Relaxed structures from a DFT study of these cases:
- an O vacancy with added H near the interface of amorphous SiO2 on amorphous InGaZnO4
- an O vacancy near the interface of amorphous SiO2 on amorphous InGaZnO4

They can include metastable forms and reference structures, such as a clean host or a free molecule. Learned potentials proposed many of the starting structures, and made any amorphous part.

A periodic cell (Ga20HIn20O149Si35Zn20, charge +3), relaxed in r2SCAN:
245
Lattice="11 0 0 0 11 0 0 0 26.3236" pbc="T T T"
Si 9.32 10.083 0.142
O 4.733 10.271 0.15
O 7.63 9.968 0.252
O 6.728 1.892 0.379
O 9.786 0.544 0.509
Zn 8.852 2.143 0.534
O 1.578 7.475 0.528
O 4.662 3.745 0.556
Zn 0.472 5.799 0.558
Ga 6.279 0.167 0.74
O 2.164 2.514 0.739
O 2.075 10.409 0.825
In 5.426 5.79 0.896
O 9.568 6.007 1.023
O 6.667 7.457 1.166
O 10.021 9.031 1.199
Zn 3.045 3.882 1.947
In 8.647 7.567 1.911
Ga 0.929 8.756 1.874
O 9.101 3.203 2.146
In 1.882 1.017 2.185
O 1.093 4.746 2.196
O 6.049 10.854 2.526
Zn 4.576 9.439 2.631
O 4.33 5.44 2.683
Ga 10.715 3.633 2.845
O 2.696 8.49 2.846
O 10.982 7.503 3.119
O 0.732 10.3 3.141
O 6.05 2.899 3.214
O 0.529 2.088 3.43
Zn 7.886 2.453 3.378
O 3.487 10.973 3.354
O 3.194 2.592 3.467
Zn 3.675 7.032 3.729
O 8.172 8.542 3.723
Ga 5.57 4.566 3.8
Zn 0.855 5.923 3.83
Zn 7.396 10.293 3.851
In 5.02 1.266 3.995
O 7.036 5.688 3.955
O 8.556 0.841 4.24
O 5.126 8.304 4.23
Ga 2.232 9.86 4.165
O 10.357 4.54 4.504
In 10.637 0.61 4.617
In 9.967 8.13 4.825
Zn 6.81 7.46 4.853
O 2.408 6.187 4.965
Ga 2.523 2.233 5.154
O 6.187 10.978 5.308
In 8.413 4.962 5.361
O 1.736 0.589 5.456
O 4.798 4.679 5.484
O 7.283 3.202 5.682
O 2.657 9.034 5.725
O 10.647 9.819 5.716
O 4.241 1.954 5.94
Zn 5.014 9.397 5.923
O 8.616 6.982 6.001
Zn 10.821 3.571 6.246
O 0.188 7.002 6.214
In 7.829 1.209 6.344
O 1.829 3.576 6.308
Ga 3.138 4.989 6.262
O 10.043 1.765 6.386
Ga 1.909 7.545 6.519
Ga 5.648 3.55 6.738
O 6.15 7.963 6.88
O 9.421 4.677 7.293
In 2.024 10.494 7.286
O 3.16 6.45 7.438
O 8.165 10.292 7.378
Ga 9.982 6.505 7.54
Zn 10.021 10.192 7.452
Ga 4.481 1.034 7.646
O 4.247 10.208 7.557
O 6.122 1.89 7.669
O 3.967 3.962 7.893
O 6.487 4.883 7.874
Ga 7.469 8.683 7.939
Zn 5.212 6.636 7.986
O 1.554 8.61 8.18
O 2.723 1.316 8.285
Zn 10.347 1.736 8.415
O 0.319 0.029 8.497
Ga 2.382 3.115 8.455
O 8.437 2.179 8.582
Ga 7.998 4.01 8.632
O 8.775 7.494 8.702
O 0.387 6.15 8.844
O 0.559 3.233 8.879
In 2.308 7.03 9.442
Ga 6.712 1.612 9.496
O 4.39 7.711 9.464
O 6.871 9.172 9.646
O 4.99 0.778 9.672
In 4.753 9.698 9.744
Zn 4.915 4.299 9.76
Ga 10.86 4.682 9.786
O 8.998 4.896 9.961
Zn 0.805 9.638 9.955
O 6.613 3.37 10.189
Ga 8.124 6.553 10.203
O 3.143 3.135 10.269
O 2.689 10.135 10.518
O 3.605 5.662 10.582
O 6.421 6.185 10.577
In 2.977 1.156 10.712
O 10.221 10.46 10.857
O 7.418 0.858 11.034
In 8.223 9.989 10.96
O 1.367 8.043 11.136
Ga 4.899 6.926 11.275
O 0.709 4.958 11.433
O 9.661 2.579 11.563
Zn 2.616 4.363 11.647
O 9.032 6.97 11.826
Ga 10.525 0.964 11.92
O 4.817 8.792 11.901
O 1.274 1.585 12.072
In 7.609 2.678 12.052
H 9.002 6.104 12.28
In 0.349 6.881 12.52
O 3.76 0.5 12.56
In 2.771 9.231 12.606
Zn 10.816 3.734 12.658
O 5.654 2.589 12.899
O 7.62 9.47 12.863
O 4.636 6.399 13.077
O 9.896 0.051 13.477
Si 4.901 1.214 13.453
O 2.969 4.491 13.547
Ga 5.749 9.168 13.522
O 10.194 5.42 13.606
O 2.152 7.165 13.597
Zn 8.523 7.974 13.693
O 10.431 8.409 13.689
O 5.986 0.085 13.829
O 1.355 10.279 13.849
Si 3.308 6.088 13.92
Zn 7.92 0.173 14.026
O 8.261 2.115 14.066
In 1.85 1.458 14.152
O 10.943 2.62 14.197
Si 10.812 9.892 14.207
In 4.879 3.84 14.547
O 6.618 7.79 14.456
O 4.057 9.242 14.491
O 4.009 1.909 14.644
O 6.462 5.041 14.838
Si 9.54 2.528 15.024
Si 9.748 5.417 15.178
O 8.562 6.541 15.277
Si 6.885 6.478 15.392
O 3.668 5.87 15.53
O 9.166 3.99 15.606
O 10.339 9.978 15.76
O 1.677 1.73 16.128
O 0 5.79 16.098
Si 4.063 9.592 16.099
O 9.735 1.513 16.252
O 5.381 10.483 16.348
O 7.883 10.798 16.401
O 2.77 10.399 16.606
Si 9.498 10.99 16.71
O 4.423 3.789 16.802
O 6.501 6.812 16.917
Si 3.559 5.203 17.032
O 4.281 8.278 16.991
Si 6.498 0.189 17.231
O 6.202 1.798 17.217
Si 2.355 0.845 17.265
O 2.048 4.903 17.462
Si 0.541 5.523 17.598
Si 4.896 2.556 17.845
Si 5.286 7.349 17.848
O 3.683 1.519 17.94
O 4.349 6.046 18.148
O 9.861 10.727 18.239
O 0.596 6.986 18.27
O 10.589 4.529 18.438
O 1.317 0.641 18.479
O 6.544 10.639 18.744
O 5.923 8.097 19.136
Si 10.863 0.632 19.167
O 10.106 2.057 19.238
O 5.303 3.225 19.246
O 2.619 8.079 19.565
Si 10.363 3.566 19.731
Si 1.171 7.371 19.723
Si 5.944 9.59 19.837
O 4.392 9.906 20.179
O 3.146 4.034 20.426
O 0.194 8.393 20.498
O 0.054 0.009 20.631
O 0.692 3.495 20.632
Si 4.733 3.889 20.612
O 1.345 6.013 20.563
O 9.147 4.11 20.673
O 5.309 5.387 20.835
Si 3.356 8.835 20.8
Si 1.785 4.562 21.093
O 6.737 9.712 21.227
Si 0.612 9.697 21.384
O 2.22 9.648 21.615
O 4.091 7.685 21.696
O 5.058 2.978 21.9
Si 5.029 6.415 22.058
Si 8.864 3.959 22.264
O 7.601 3.002 22.521
O 6.483 6.96 22.456
O 1.913 4.683 22.691
Si 6.819 10.343 22.746
O 6.132 0.808 22.814
O 10.937 9.671 22.833
Si 6.157 2.407 22.941
O 8.923 8.007 22.866
O 10.213 3.435 22.982
O 8.549 5.388 23.02
O 8.413 10.575 23.013
Si 7.869 6.859 23.236
O 4.361 5.548 23.284
Si 9.474 9.435 23.43
Si 2.926 5.042 23.884
O 6.169 9.39 23.862
O 5.777 2.869 24.463
Si 10.597 3.432 24.558
O 2.381 6.327 24.727
O 0.753 2.335 24.829
O 2.987 3.683 24.788
O 7.6 6.902 24.85
O 9.65 9.426 25.029
O 2.849 9.075 25.084
O 3.011 0.91 25.167
O 10.923 4.918 25.179
O 9.149 3.16 25.287
Si 2.261 2.361 25.434
In 8.732 5.254 25.638
In 6.233 8.442 25.641
Si 2.774 7.559 25.705
Si 3.148 10.454 25.919
Si 5.952 3.203 26.039
O 4.334 7.275 26.18
O 6.889 4.535 26.28

A periodic cell (Ga20HIn20O149Si35Zn20, charge +3), relaxed in r2SCAN:
245
Lattice="11 0 0 0 11 0 0 0 26.3236" pbc="T T T"
Si 9.323 10.068 0.133
O 4.737 10.271 0.13
O 7.631 9.958 0.241
O 6.731 1.888 0.376
O 9.791 0.532 0.478
Zn 8.865 2.131 0.498
O 1.577 7.472 0.525
O 4.658 3.736 0.562
Zn 0.464 5.8 0.557
Ga 6.282 0.159 0.731
O 2.162 2.499 0.738
O 2.085 10.396 0.822
In 5.417 5.787 0.907
O 9.56 6.014 1.012
O 6.642 7.467 1.167
O 10.023 9.029 1.201
Zn 3.048 3.868 1.95
In 8.627 7.572 1.886
Ga 0.946 8.745 1.874
O 9.128 3.202 2.105
In 1.905 0.998 2.187
O 1.108 4.737 2.182
O 6.06 10.844 2.517
Zn 4.604 9.419 2.643
O 4.334 5.42 2.694
Ga 10.74 3.612 2.824
O 2.729 8.475 2.845
O 0.025 7.484 3.104
O 0.755 10.279 3.143
O 6.072 2.88 3.224
Zn 7.905 2.423 3.302
O 0.538 2.062 3.407
O 3.507 10.961 3.356
O 3.211 2.585 3.481
Zn 3.699 7.019 3.743
O 8.189 8.547 3.696
Ga 5.58 4.546 3.806
Zn 0.885 5.905 3.83
Zn 7.418 10.293 3.839
O 7.048 5.663 3.917
In 5.037 1.252 4.003
O 8.573 0.849 4.218
O 5.158 8.284 4.236
Ga 2.255 9.84 4.164
O 10.393 4.509 4.488
In 10.656 0.6 4.614
Zn 6.851 7.438 4.838
In 9.991 8.121 4.788
O 2.431 6.169 4.977
Ga 2.556 2.216 5.173
In 8.443 4.927 5.309
O 6.212 10.969 5.3
O 1.754 0.579 5.464
O 4.827 4.669 5.5
O 7.29 3.21 5.72
O 2.691 9.024 5.727
O 10.646 9.807 5.697
O 8.641 6.935 5.907
Zn 5.046 9.387 5.924
O 4.27 1.933 5.958
Zn 10.841 3.556 6.245
O 0.216 7.01 6.194
In 7.844 1.212 6.326
O 1.849 3.559 6.323
Ga 3.163 4.975 6.274
O 10.054 1.754 6.381
Ga 1.936 7.537 6.531
Ga 5.673 3.547 6.771
O 6.188 7.972 6.876
O 9.437 4.661 7.274
In 2.081 10.484 7.291
O 3.203 6.446 7.444
Zn 10.047 10.188 7.439
O 8.189 10.322 7.366
Ga 10.009 6.481 7.496
O 4.297 10.195 7.577
Ga 4.534 1.019 7.672
O 6.167 1.878 7.697
O 3.982 3.945 7.896
O 6.481 4.886 7.942
Ga 7.487 8.724 7.936
Zn 5.237 6.642 7.96
O 1.615 8.599 8.188
O 2.775 1.3 8.314
Zn 10.376 1.717 8.412
O 0.365 0.018 8.465
Ga 2.397 3.099 8.457
O 8.482 2.179 8.616
Ga 8.022 4.006 8.649
O 8.781 7.477 8.574
O 0.436 6.135 8.81
O 0.581 3.219 8.892
Ga 6.804 1.543 9.529
In 2.363 7.024 9.456
O 4.474 7.685 9.492
O 5.058 0.76 9.711
O 6.949 9.178 9.669
Zn 4.922 4.245 9.768
Ga 10.885 4.69 9.776
In 4.828 9.68 9.783
O 9.028 4.941 9.945
Zn 0.852 9.653 9.956
Ga 8.169 6.601 10.128
O 6.639 3.331 10.187
O 3.163 3.139 10.275
O 2.75 10.126 10.538
O 3.671 5.651 10.611
In 3.02 1.152 10.712
O 6.568 6.214 10.803
O 10.284 10.517 10.824
O 7.531 0.79 11.09
O 1.398 8.053 11.124
In 8.343 9.847 11.065
Ga 4.964 6.914 11.316
O 0.707 5.007 11.435
O 9.184 7.569 11.392
O 9.674 2.66 11.536
Zn 2.603 4.376 11.644
Ga 10.544 1.044 11.843
O 4.867 8.801 11.936
O 1.299 1.623 12.031
In 7.619 2.707 12.021
H 8.647 7.484 12.192
In 0.268 6.946 12.468
O 3.724 0.549 12.612
In 2.788 9.216 12.616
Zn 10.732 3.856 12.669
O 5.663 2.605 12.895
O 7.675 9.396 13.018
O 4.63 6.468 13.14
O 9.919 0.126 13.41
Si 4.905 1.243 13.472
O 2.984 4.518 13.545
O 10.092 5.55 13.58
O 2.106 7.174 13.576
Ga 5.759 9.156 13.584
O 10.39 8.458 13.691
O 5.985 0.092 13.803
O 1.357 10.3 13.847
Zn 7.913 0.252 13.875
Si 3.275 6.123 13.933
O 8.264 2.162 14.033
In 1.873 1.499 14.091
Si 10.804 9.957 14.149
O 10.949 2.696 14.17
Zn 8.569 8.32 14.421
In 4.884 3.882 14.535
O 4.041 9.253 14.508
O 4.041 1.951 14.675
O 6.593 7.9 14.736
O 6.455 5.091 14.854
Si 9.546 2.569 14.988
Si 9.727 5.464 15.166
O 8.544 6.579 15.447
Si 6.85 6.481 15.515
O 9.151 4.026 15.57
O 3.607 5.911 15.55
O 10.17 9.967 15.669
O 1.646 1.68 16.07
O 0.001 5.8 16.073
Si 4.051 9.605 16.116
O 9.724 1.533 16.203
O 5.333 10.552 16.34
O 7.837 10.824 16.447
O 2.745 10.375 16.648
Si 9.445 0.029 16.685
O 4.419 3.838 16.804
Si 3.508 5.219 17.038
O 4.328 8.298 17
O 6.458 6.694 17.058
Si 2.339 0.852 17.241
O 6.191 1.835 17.239
Si 6.45 0.222 17.25
O 2.004 4.858 17.452
Si 0.516 5.518 17.582
Si 4.874 2.593 17.837
O 3.661 1.555 17.896
Si 5.237 7.335 17.917
O 4.229 6.079 18.189
O 9.888 10.739 18.185
O 0.601 6.98 18.256
O 10.537 4.545 18.419
O 1.311 0.705 18.472
O 6.479 10.646 18.754
Si 10.853 0.655 19.142
O 10.07 2.067 19.218
O 5.27 3.242 19.249
O 5.869 8.098 19.197
O 2.599 8.101 19.57
Si 10.323 3.578 19.713
Si 1.159 7.374 19.715
Si 5.9 9.606 19.865
O 4.355 9.933 20.221
O 3.113 4.013 20.444
O 0.166 8.392 20.477
O 0.027 0.01 20.597
O 0.654 3.511 20.609
Si 4.703 3.897 20.619
O 1.341 6.02 20.562
O 9.112 4.114 20.664
O 5.26 5.405 20.827
Si 3.32 8.849 20.821
Si 1.754 4.562 21.093
O 6.718 9.735 21.239
Si 0.571 9.7 21.364
O 2.174 9.654 21.624
O 4.051 7.696 21.715
O 5.052 2.993 21.905
Si 4.992 6.422 22.061
Si 8.845 3.96 22.258
O 7.594 2.99 22.521
O 6.45 6.957 22.457
O 1.875 4.677 22.694
O 6.099 0.816 22.835
O 10.888 9.682 22.807
Si 6.785 10.351 22.764
Si 6.144 2.415 22.948
O 8.885 8.008 22.856
O 10.205 3.447 22.966
O 8.521 5.387 23.012
O 8.376 10.578 23.051
Si 7.837 6.856 23.232
O 4.329 5.543 23.278
Si 9.441 9.429 23.431
Si 2.896 5.037 23.882
O 6.125 9.385 23.861
O 5.774 2.886 24.469
Si 10.588 3.437 24.544
O 2.356 6.325 24.722
O 0.739 2.337 24.826
O 2.971 3.679 24.787
O 7.576 6.897 24.848
O 9.649 9.393 25.026
O 2.848 9.068 25.076
O 2.996 0.903 25.157
O 10.911 4.918 25.175
O 9.133 3.163 25.26
Si 2.248 2.354 25.432
In 8.721 5.254 25.634
In 6.206 8.438 25.639
Si 2.767 7.553 25.698
Si 3.149 10.448 25.91
Si 5.951 3.203 26.047
O 4.324 7.258 26.17
O 6.887 4.533 26.3

A periodic cell (Ga20HIn20O149Si35Zn20, charge +3), relaxed in r2SCAN:
245
Lattice="11 0 0 0 11 0 0 0 26.3236" pbc="T T T"
Si 9.321 10.081 0.138
O 7.63 9.969 0.248
O 4.733 10.271 0.154
O 6.727 1.893 0.375
O 9.786 0.542 0.5
Zn 8.851 2.141 0.539
O 4.661 3.749 0.549
O 1.58 7.475 0.528
Zn 0.476 5.798 0.556
Ga 6.281 0.168 0.739
O 2.167 2.518 0.734
O 2.073 10.412 0.82
In 5.432 5.791 0.898
O 9.574 6.005 1.026
O 6.679 7.454 1.169
O 10.023 9.03 1.196
Zn 3.05 3.886 1.944
In 8.658 7.565 1.924
Ga 0.928 8.76 1.874
In 1.882 1.021 2.181
O 9.102 3.202 2.151
O 1.095 4.749 2.197
O 6.055 10.858 2.525
Zn 4.579 9.443 2.626
O 4.337 5.443 2.684
Ga 10.716 3.638 2.848
O 2.692 8.492 2.843
O 10.974 7.509 3.128
O 0.734 10.307 3.136
O 6.056 2.906 3.216
O 3.49 10.977 3.344
O 0.534 2.094 3.431
Zn 7.892 2.459 3.393
O 3.2 2.598 3.462
Zn 3.678 7.037 3.726
O 8.179 8.545 3.733
Ga 5.579 4.573 3.803
Zn 0.854 5.928 3.827
Zn 7.398 10.295 3.855
In 5.022 1.27 3.989
O 7.046 5.695 3.963
O 8.562 0.84 4.245
O 5.127 8.31 4.222
Ga 2.235 9.866 4.159
O 10.357 4.547 4.506
In 10.644 0.612 4.617
In 9.971 8.136 4.846
Zn 6.81 7.466 4.856
O 2.407 6.192 4.963
Ga 2.527 2.243 5.147
O 6.185 10.985 5.304
O 1.748 0.597 5.447
In 8.418 4.975 5.377
O 4.805 4.686 5.486
O 7.291 3.207 5.686
O 2.665 9.038 5.718
O 10.691 9.82 5.721
O 4.247 1.966 5.935
Zn 5.022 9.4 5.924
O 8.618 6.994 6.023
Zn 10.82 3.578 6.247
O 0.19 7.002 6.238
In 7.834 1.204 6.347
O 1.829 3.582 6.304
Ga 3.143 4.992 6.258
O 10.051 1.768 6.384
Ga 1.915 7.549 6.509
Ga 5.65 3.542 6.732
O 6.156 7.956 6.866
O 9.426 4.685 7.307
O 8.178 10.252 7.324
In 2.022 10.502 7.272
O 3.174 6.457 7.427
Zn 10.026 10.193 7.45
Ga 4.479 1.038 7.642
Ga 9.986 6.513 7.574
O 4.247 10.214 7.554
O 6.124 1.881 7.666
O 3.963 3.957 7.889
O 6.471 4.871 7.895
Ga 7.494 8.642 7.932
Zn 5.243 6.629 7.984
O 1.576 8.616 8.177
O 2.721 1.317 8.275
Zn 10.345 1.742 8.415
Ga 2.379 3.113 8.447
O 0.317 0.034 8.5
O 8.436 2.182 8.569
Ga 8 4.021 8.652
O 8.78 7.468 8.74
O 0.563 3.232 8.884
O 0.41 6.154 8.875
In 2.354 7.024 9.417
Ga 6.721 1.597 9.489
O 4.426 7.707 9.46
O 6.862 9.218 9.595
O 4.985 0.793 9.679
Zn 4.933 4.287 9.737
In 4.757 9.706 9.729
Ga 10.871 4.679 9.795
Zn 0.838 9.627 9.924
O 9.021 4.862 9.986
O 6.623 3.358 10.191
O 3.124 3.14 10.268
Ga 8.232 6.543 10.355
O 2.698 10.162 10.522
O 3.657 5.654 10.561
O 6.492 6.221 10.64
In 2.992 1.17 10.725
In 8.236 9.934 10.928
O 10.248 10.375 10.877
O 7.446 0.827 11.01
O 1.448 8.05 11.107
Ga 4.938 6.928 11.28
O 9.676 2.499 11.549
O 0.699 4.951 11.468
Zn 2.646 4.401 11.633
Ga 10.52 0.879 11.918
O 9.164 7.041 11.85
O 4.822 8.803 11.894
In 7.625 2.647 12.035
O 1.242 1.621 12.107
In 0.28 6.947 12.399
O 3.737 0.521 12.591
Zn 10.996 3.533 12.562
In 2.775 9.207 12.601
O 7.609 9.515 12.845
O 5.663 2.585 12.898
H 9.35 5.656 13.046
O 4.579 6.421 13.078
O 9.912 0.028 13.509
Si 4.899 1.224 13.469
O 2.958 4.473 13.538
Zn 8.514 7.946 13.525
Ga 5.754 9.183 13.51
O 10.074 5.347 13.642
O 2.067 7.12 13.579
O 10.437 8.372 13.754
O 1.359 10.261 13.848
O 5.977 0.092 13.852
Si 3.251 6.081 13.913
Zn 7.924 0.166 14.016
O 8.277 2.108 14.055
In 1.862 1.431 14.18
O 10.953 2.677 14.245
Si 10.821 9.858 14.24
O 6.654 7.776 14.377
In 4.873 3.857 14.528
O 4.059 9.223 14.487
O 4.019 1.923 14.663
O 6.453 5.057 14.824
Si 9.539 2.517 15.034
Si 9.669 5.378 15.289
O 8.542 6.528 15.345
Si 6.867 6.501 15.369
O 3.63 5.859 15.523
O 9.106 3.945 15.68
O 10.372 9.967 15.797
O 1.677 1.764 16.144
O 0.005 5.721 16.079
Si 4.047 9.59 16.092
O 9.742 1.49 16.249
O 5.389 10.437 16.361
O 7.887 10.781 16.406
O 2.766 10.434 16.566
Si 9.501 10.972 16.721
O 4.433 3.787 16.796
O 6.439 6.87 16.872
Si 3.554 5.189 17.024
O 4.198 8.281 17.006
Si 6.5 0.171 17.231
O 6.195 1.779 17.203
Si 2.352 0.861 17.268
O 2.049 4.868 17.466
Si 0.551 5.497 17.595
Si 4.901 2.551 17.837
Si 5.237 7.366 17.838
O 3.681 1.523 17.949
O 4.335 6.04 18.139
O 0.608 6.973 18.238
O 9.849 10.722 18.256
O 10.582 4.525 18.44
O 1.312 0.63 18.475
O 6.543 10.642 18.751
O 5.893 8.104 19.121
Si 10.861 0.626 19.173
O 10.108 2.054 19.241
O 5.312 3.22 19.237
O 2.62 8.078 19.551
Si 10.362 3.561 19.737
Si 1.173 7.366 19.697
Si 5.933 9.591 19.837
O 4.382 9.912 20.182
O 3.151 4.024 20.424
O 1.348 6.004 20.531
O 0.192 8.387 20.47
O 0.057 0.003 20.635
O 0.695 3.492 20.631
Si 4.739 3.881 20.605
O 9.148 4.105 20.677
O 5.312 5.38 20.828
Si 3.353 8.828 20.794
Si 1.79 4.562 21.084
O 6.727 9.701 21.227
Si 0.607 9.681 21.376
O 2.213 9.629 21.613
O 4.09 7.675 21.682
O 5.066 2.968 21.892
Si 5.03 6.408 22.051
Si 8.864 3.95 22.268
O 6.482 6.954 22.45
O 7.606 2.986 22.52
O 1.912 4.702 22.681
Si 6.815 10.333 22.746
O 6.13 0.799 22.819
O 10.932 9.647 22.824
Si 6.159 2.398 22.941
O 8.92 7.993 22.864
O 10.215 3.43 22.985
O 8.541 5.377 23.023
O 8.411 10.563 23.005
Si 7.864 6.849 23.236
O 4.363 5.544 23.277
Si 9.47 9.422 23.427
Si 2.926 5.044 23.879
O 6.168 9.379 23.863
O 5.778 2.87 24.459
Si 10.598 3.429 24.562
O 2.388 6.327 24.729
O 0.754 2.332 24.829
O 2.985 3.68 24.775
O 7.596 6.895 24.849
O 9.648 9.42 25.025
O 2.853 9.075 25.085
O 3.014 0.909 25.164
O 10.926 4.916 25.178
O 9.151 3.16 25.292
Si 2.263 2.36 25.43
In 8.735 5.254 25.644
In 6.238 8.439 25.646
Si 2.779 7.559 25.708
Si 3.15 10.455 25.919
Si 5.953 3.204 26.036
O 4.338 7.277 26.186
O 6.891 4.533 26.281

A periodic cell (Ga20HIn20O149Si35Zn20, charge +2, net moment 1 μB), relaxed in r2SCAN:
245
Lattice="11 0 0 0 11 0 0 0 26.3236" pbc="T T T"
Si 9.317 10.085 0.098
O 4.741 10.282 0.096
O 7.628 9.973 0.23
O 9.789 0.56 0.372
O 6.728 1.89 0.364
Zn 8.845 2.144 0.526
O 4.657 3.742 0.546
Zn 0.481 5.82 0.529
O 1.593 7.487 0.504
Ga 6.272 0.164 0.724
O 2.166 2.503 0.73
O 2.083 10.412 0.812
In 5.43 5.791 0.896
O 9.58 6.036 0.992
O 6.678 7.454 1.124
O 10.039 9.071 1.17
Zn 3.029 3.894 1.938
In 8.661 7.601 1.867
Ga 0.955 8.782 1.855
O 9.089 3.243 2.104
O 1.106 4.761 2.141
In 1.892 1.019 2.194
O 6.042 10.852 2.504
O 4.313 5.442 2.653
Zn 4.604 9.444 2.674
Ga 10.729 3.642 2.78
O 2.737 8.509 2.828
O 0.005 7.531 3.065
O 0.744 10.298 3.147
O 6.041 2.897 3.195
O 3.499 10.99 3.35
O 0.487 2.075 3.352
Zn 7.892 2.503 3.373
O 3.178 2.605 3.458
O 8.181 8.615 3.624
Zn 3.702 7.04 3.716
Ga 5.558 4.567 3.771
O 7.017 5.695 3.823
Zn 0.866 5.955 3.803
Zn 7.42 10.35 3.834
In 5.032 1.27 4.003
O 8.567 0.893 4.215
Ga 2.247 9.873 4.154
O 5.151 8.298 4.258
O 10.405 4.574 4.416
In 10.645 0.67 4.667
In 9.973 8.222 4.747
Zn 6.851 7.481 4.804
O 2.435 6.2 4.915
Ga 2.566 2.268 5.169
In 8.459 5.02 5.205
O 6.202 10.983 5.293
O 1.739 0.64 5.444
O 4.8 4.685 5.458
O 7.343 3.26 5.632
O 2.66 9.079 5.722
O 10.545 9.891 5.738
O 8.571 7.012 5.787
O 4.271 1.975 5.933
Zn 5.045 9.397 5.96
O 0.19 7.042 6.088
Zn 10.893 3.682 6.197
In 7.864 1.274 6.324
O 10.058 1.93 6.334
O 1.876 3.619 6.306
Ga 3.17 5.061 6.273
Ga 1.89 7.583 6.47
Ga 5.69 3.619 6.726
O 6.219 8.045 6.955
O 9.534 4.86 7.157
In 2.011 10.559 7.285
O 2.987 6.459 7.445
Ga 10.046 6.704 7.51
O 4.243 10.275 7.541
O 8.175 10.608 7.531
Zn 10.039 9.895 7.6
Ga 4.518 1.099 7.667
O 6.144 1.995 7.673
O 6.629 4.955 7.711
O 3.985 4.012 7.905
Ga 7.531 8.916 7.898
O 1.472 8.67 8.136
O 2.74 1.376 8.272
Zn 10.329 1.734 8.339
Ga 8.197 4.166 8.299
Zn 5.637 6.708 8.292
O 9.219 8.182 8.256
Ga 2.347 3.167 8.416
O 0.297 0.077 8.454
O 8.462 2.359 8.582
O 0.523 3.308 8.82
O 0.316 6.224 8.87
In 2.232 7.09 9.39
O 4.3 7.761 9.434
Ga 6.779 1.762 9.509
O 6.83 9.161 9.612
O 5.029 0.84 9.658
In 4.754 9.735 9.678
Zn 4.718 4.354 9.764
Ga 10.803 4.73 9.769
O 8.928 4.993 9.841
Zn 0.777 9.662 9.919
O 6.027 6.033 10.226
O 3.072 3.166 10.271
O 6.448 3.467 10.284
O 2.69 10.151 10.441
In 3.015 1.166 10.687
O 3.33 5.757 10.661
O 10.183 10.409 10.811
In 8.17 9.97 10.925
O 7.447 0.902 11.024
Ga 7.436 5.089 10.96
Ga 4.719 6.939 11.214
O 1.34 8.084 11.18
O 0.617 4.927 11.443
O 9.71 2.496 11.542
Zn 2.509 4.328 11.687
Ga 10.551 0.894 11.863
O 4.785 8.742 11.907
O 1.316 1.458 12.081
In 7.662 2.63 12.238
O 7.662 6.242 12.437
O 3.773 0.392 12.528
In 2.761 9.26 12.545
In 0.478 6.798 12.572
Zn 10.667 3.727 12.676
O 7.606 9.316 12.827
H 6.833 6.095 12.933
O 5.635 2.455 12.991
O 4.739 6.319 13.035
O 9.879 10.963 13.412
Si 4.879 1.074 13.487
O 10.328 8.296 13.542
Ga 5.734 9.042 13.536
O 3.047 4.432 13.557
O 10.247 5.426 13.637
O 2.261 7.099 13.588
Zn 8.441 7.704 13.572
O 5.986 10.952 13.829
Si 3.413 6.024 13.912
O 1.302 10.145 13.854
Zn 7.922 0.007 13.994
Si 10.738 9.764 14.124
In 1.8 1.351 14.165
O 8.26 1.935 14.191
O 10.935 2.544 14.183
O 4.038 9.182 14.507
In 4.888 3.69 14.588
O 6.576 7.753 14.609
O 3.959 1.747 14.674
O 6.396 5.004 14.935
Si 9.566 2.418 15.059
Si 9.749 5.356 15.185
O 8.55 6.452 15.349
O 3.705 5.84 15.538
Si 6.885 6.42 15.502
O 9.19 3.904 15.585
O 10.244 9.835 15.68
O 1.659 1.638 16.147
O 10.995 5.729 16.116
Si 4.07 9.53 16.105
O 9.812 1.403 16.28
O 5.362 10.461 16.356
O 7.879 10.741 16.433
O 2.769 10.312 16.643
Si 9.502 10.876 16.686
O 4.411 3.729 16.81
Si 3.568 5.162 17.025
O 6.546 6.728 17.044
O 4.331 8.228 17.009
Si 6.492 0.143 17.234
O 6.203 1.756 17.228
Si 2.36 0.768 17.278
O 2.056 4.857 17.452
Si 0.546 5.463 17.602
O 3.685 1.459 17.948
Si 4.891 2.501 17.855
Si 5.292 7.291 17.9
O 4.334 5.994 18.167
O 9.912 10.605 18.206
O 0.588 6.927 18.277
O 10.606 4.452 18.436
O 1.342 0.571 18.514
O 6.524 10.591 18.748
Si 10.866 0.547 19.148
O 10.108 1.974 19.215
O 5.893 8.049 19.2
O 5.299 3.178 19.251
O 2.604 8.042 19.565
Si 10.363 3.481 19.718
Si 1.166 7.313 19.726
Si 5.922 9.56 19.852
O 4.37 9.884 20.191
O 3.13 3.955 20.425
O 1.352 5.946 20.547
O 0.187 8.319 20.518
O 0.68 3.424 20.638
Si 4.719 3.845 20.61
O 9.137 4.026 20.642
O 0.016 10.935 20.622
O 5.273 5.353 20.821
Si 3.337 8.804 20.799
Si 1.774 4.496 21.091
O 6.727 9.709 21.229
Si 0.592 9.639 21.386
O 2.2 9.614 21.613
O 4.063 7.652 21.697
O 5.055 2.946 21.902
Si 5.01 6.384 22.045
Si 8.857 3.924 22.239
O 6.465 6.935 22.42
O 7.597 2.968 22.515
O 1.906 4.646 22.686
Si 6.814 10.328 22.748
O 6.122 0.788 22.84
O 8.896 7.986 22.814
O 10.926 9.627 22.837
Si 6.153 2.388 22.95
O 8.538 5.371 22.944
O 10.207 3.42 22.967
O 8.41 10.559 23.005
Si 7.854 6.829 23.194
O 4.353 5.519 23.274
Si 9.452 9.396 23.412
O 6.166 9.355 23.841
Si 2.914 5.03 23.878
O 5.773 2.871 24.46
Si 10.589 3.437 24.545
O 2.373 6.334 24.695
O 0.745 2.343 24.819
O 2.979 3.681 24.79
O 7.593 6.871 24.806
O 9.61 9.352 25.009
O 2.995 0.907 25.141
O 10.917 4.927 25.15
O 2.851 9.078 25.061
O 9.14 3.172 25.272
Si 2.251 2.356 25.43
In 8.726 5.255 25.64
In 6.231 8.433 25.626
Si 2.781 7.561 25.68
Si 3.15 10.456 25.901
Si 5.948 3.203 26.038
O 4.339 7.262 26.143
O 6.886 4.533 26.275
